Relaxed structures from a DFT study of the aqueous equilibrium C6H6N3⁺ ⇌ C6H5N3 + H⁺; ligand, in any protonation state: benzotriazole

They can include metastable forms and fragments. Learned potentials proposed many of the starting structures.

A dissolved species (6 C, 6 H and 3 N atoms, charge +1, singlet), relaxed in B3LYP-D4 in a continuum of water:
15
pbc="F F F"
C -0.131 0.607 -0.62
C -0.523 -0.465 -1.436
C -0.475 -1.717 -0.843
C -0.057 -1.904 0.505
C 0.33 -0.848 1.313
C 0.283 0.421 0.715
N 0.574 1.686 1.156
N 0.382 2.598 0.243
N -0.038 1.96 -0.815
H -0.842 -0.313 -2.467
H -0.767 -2.593 -1.426
H -0.043 -2.918 0.911
H 0.651 -0.982 2.346
H -0.252 2.494 -1.663
H 0.909 1.974 2.08

A dissolved species with 12 outer waters (6 C, 30 H, 3 N and 12 O atoms, charge +1, singlet), relaxed in B3LYP-D4 in a continuum of water:
51
pbc="F F F"
C -1.974 -3.599 -0.54
C -2.592 -4.79 -0.957
C -1.825 -5.616 -1.762
C -0.495 -5.282 -2.145
C 0.119 -4.109 -1.737
C -0.655 -3.267 -0.92
N -0.416 -2.057 -0.329
N -1.45 -1.647 0.354
N -2.385 -2.552 0.239
H -3.611 -5.04 -0.661
H -2.25 -6.557 -2.119
H 0.056 -5.978 -2.781
H 1.136 -3.847 -2.026
H -3.317 -2.383 0.741
H 0.455 -1.428 -0.337
O 1.273 0.837 2.299
H 1.594 1.715 1.988
H 0.291 0.896 2.275
O 1.934 5.711 1.828
H 2.031 6.348 1.102
H 1.045 5.879 2.179
O -1.524 0.813 1.931
H -1.599 1.554 1.277
H -1.497 0.003 1.381
O -1.569 2.85 0.109
H -2.306 2.792 -0.517
H -0.759 2.638 -0.42
O 4.741 2.062 0.461
H 5.21 2.684 -0.116
H 3.875 2.5 0.665
O -4.624 -2.011 1.579
H -4.44 -1.182 2.097
H -5.364 -1.79 0.992
O 1.529 -0.286 -0.177
H 1.496 0.044 0.759
H 2.492 -0.397 -0.393
O 4.18 -0.327 -0.748
H 4.689 -1.009 -0.283
H 4.438 0.528 -0.316
O 0.777 2.212 -1.103
H 1.023 2.391 -2.04
H 1.024 1.276 -0.914
O 1.455 2.823 -3.71
H 2.369 2.577 -3.926
H 0.917 2.351 -4.365
O 2.279 3.083 1.022
H 1.745 2.928 0.206
H 2.137 4.023 1.281
O -3.971 0.195 3.022
H -3.104 0.505 2.656
H -4.581 0.938 2.898

A dissolved species with 12 outer waters (6 C, 30 H, 3 N and 12 O atoms, charge +1, singlet), relaxed in B3LYP-D4 in a continuum of water:
51
pbc="F F F"
C -1.138 -2.656 -1.446
C -1.565 -3.717 -2.263
C -1.982 -4.859 -1.601
C -1.98 -4.956 -0.18
C -1.56 -3.914 0.63
C -1.136 -2.752 -0.038
N -0.666 -1.542 0.394
N -0.398 -0.751 -0.61
N -0.669 -1.399 -1.712
H -1.564 -3.637 -3.351
H -2.326 -5.718 -2.182
H -2.321 -5.885 0.281
H -1.556 -3.981 1.718
H -0.565 -0.88 -2.655
H -0.56 -1.14 1.397
O 0.045 3.551 1.379
H -0.114 4.498 1.25
H 0.752 3.478 2.075
O 0.494 2.023 -0.833
H 0.253 1.109 -0.578
H 0.367 2.582 -0.026
O 1.919 3.152 3.282
H 2.778 3.557 3.087
H 2.07 2.177 3.215
O 3.083 -0.726 5.333
H 2.781 -1.643 5.436
H 4.051 -0.781 5.387
O -0.498 -0.365 2.729
H -1.035 0.442 2.507
H 0.43 -0.053 2.855
O 2.834 2.057 -2.219
H 2.024 2.051 -1.649
H 3.526 1.643 -1.682
O 2.128 0.432 3.055
H 2.671 0.147 2.304
H 2.518 -0.012 3.85
O -2.011 1.759 1.943
H -1.344 2.452 1.736
H -2.414 1.52 1.076
O -1.622 2.138 -2.523
H -1.832 3.015 -2.877
H -0.83 2.258 -1.938
O -0.524 0.017 -3.93
H 0.419 0.245 -4.131
H -0.931 0.846 -3.586
O 2.094 0.627 -4.432
H 2.421 1.109 -3.629
H 2.631 -0.178 -4.479
O -3.225 1.083 -0.492
H -3.213 0.124 -0.629
H -2.712 1.452 -1.248

A dissolved species with 12 outer waters (6 C, 30 H, 3 N and 12 O atoms, charge +1, singlet), relaxed in B3LYP-D4 in a continuum of water:
51
pbc="F F F"
C -0.551 -1.95 -1.645
C -0.527 -2.332 -2.997
C -0.31 -3.679 -3.238
C -0.122 -4.618 -2.185
C -0.144 -4.247 -0.851
C -0.364 -2.882 -0.601
N -0.442 -2.138 0.544
N -0.649 -0.875 0.283
N -0.725 -0.749 -1.013
H -0.671 -1.607 -3.798
H -0.28 -4.038 -4.269
H 0.045 -5.666 -2.443
H -0.001 -4.961 -0.039
H -0.79 0.242 -1.408
H -0.289 -2.415 1.557
O -3.025 2.9 1.842
H -2.889 3.144 0.89
H -3.92 2.53 1.883
O 2.753 -0.732 -0.312
H 2.268 -1.425 -0.784
H 2.588 -0.899 0.651
O 1.459 1.797 2.433
H 0.482 1.646 2.521
H 1.693 2.465 3.094
O -1.449 -0.744 4.459
H -2.378 -1.015 4.523
H -1.43 -0.04 3.761
O -2.489 3.581 -0.74
H -3.246 3.502 -1.34
H -1.816 2.943 -1.09
O 2.591 3.426 -2.403
H 3.487 3.167 -2.669
H 2.393 2.889 -1.598
O 0.523 2.604 -4.017
H 0.118 3.384 -4.424
H 1.316 2.947 -3.534
O 0.134 -2.47 3.138
H 0.211 -3.33 3.577
H -0.48 -1.916 3.695
O -1.136 1.051 2.438
H -1.844 1.712 2.215
H -1.054 0.467 1.657
O -0.595 1.823 -1.644
H 0.238 1.917 -1.107
H -0.314 2.075 -2.56
O 1.772 1.843 -0.313
H 2.106 0.916 -0.404
H 1.703 1.98 0.66
O 2.367 -0.864 2.392
H 2.064 0.063 2.513
H 1.624 -1.425 2.701
